Relaxed point defects in BiMgCaI (P-3m1)

Each is one defect in a periodic cell, named by the atoms that it adds and removes. Nearby atoms may have rearranged, and its site needn't be the most stable one. Unless it was free, the lattice is the bulk crystal's, which may come from another functional.

One I vacancy (Bi18Ca18I17Mg18, net moment 1 μB), relaxed in r2SCAN+rVV10:
71
Lattice="-14.0061 0 0 7.003 -12.1296 0 -21.0091 12.1296 14.4471" pbc="T T T"
Mg -4.666 -10.783 0.972
Mg 0 -10.784 0.975
Mg 4.666 -10.783 0.972
Mg -7.003 -6.736 0.972
Mg -2.337 -6.74 0.966
Mg 2.337 -6.74 0.966
Mg -9.335 -2.694 0.975
Mg -4.671 -2.694 0.975
Mg 0 -2.692 0.966
Bi -7.003 -9.434 1.977
Bi -2.333 -9.433 1.996
Bi 2.333 -9.433 1.996
Bi -9.339 -5.39 1.996
Bi -4.667 -5.39 1.996
Bi 0 -5.391 1.978
Bi -11.672 -1.349 1.996
Bi -7.003 -1.348 2.002
Bi -2.334 -1.349 1.996
Ca -9.335 -8.087 3.873
Ca -4.671 -8.087 3.873
Ca 0 -8.08 3.876
Ca -7.003 -4.05 3.889
Ca -11.677 -4.046 3.876
Ca -2.329 -4.046 3.876
Ca -14.006 0.002 3.873
Ca -9.343 0.003 3.889
Ca -4.663 0.003 3.889
I -11.672 -6.739 5.541
I -2.334 -6.739 5.541
I -14.006 -2.695 5.541
I -9.343 -2.698 5.546
I -4.664 -2.698 5.546
I -7.003 1.354 5.546
I -7.003 -6.759 5.559
I -16.323 1.358 5.559
I -11.689 1.358 5.559
I -21.009 -1.348 8.897
I -16.324 -1.329 8.907
I -11.688 -1.329 8.907
I -23.368 2.7 8.907
I -18.65 2.7 8.907
I -25.686 6.715 8.907
I -21.009 6.739 8.898
I -16.332 6.715 8.907
Ca -23.34 -0.002 10.568
Ca -18.678 -0.002 10.568
Ca -14.006 0.056 10.578
Ca -25.726 4.015 10.578
Ca -21.009 4.04 10.56
Ca -16.292 4.015 10.578
Ca -28.012 8.09 10.568
Ca -23.346 8.088 10.56
Ca -18.672 8.088 10.56
Bi -25.669 1.343 12.449
Bi -21.009 1.347 12.45
Bi -16.349 1.343 12.449
Bi -28.012 5.401 12.449
Bi -23.354 5.385 12.44
Bi -18.665 5.385 12.44
Bi -30.346 9.434 12.45
Bi -25.678 9.434 12.45
Bi -21.009 9.446 12.44
Mg -28.012 2.695 13.432
Mg -23.34 2.694 13.474
Mg -18.678 2.694 13.474
Mg -30.346 6.742 13.474
Mg -25.678 6.742 13.474
Mg -21.009 6.739 13.454
Mg -32.678 10.78 13.474
Mg -28.012 10.782 13.477
Mg -23.347 10.78 13.474
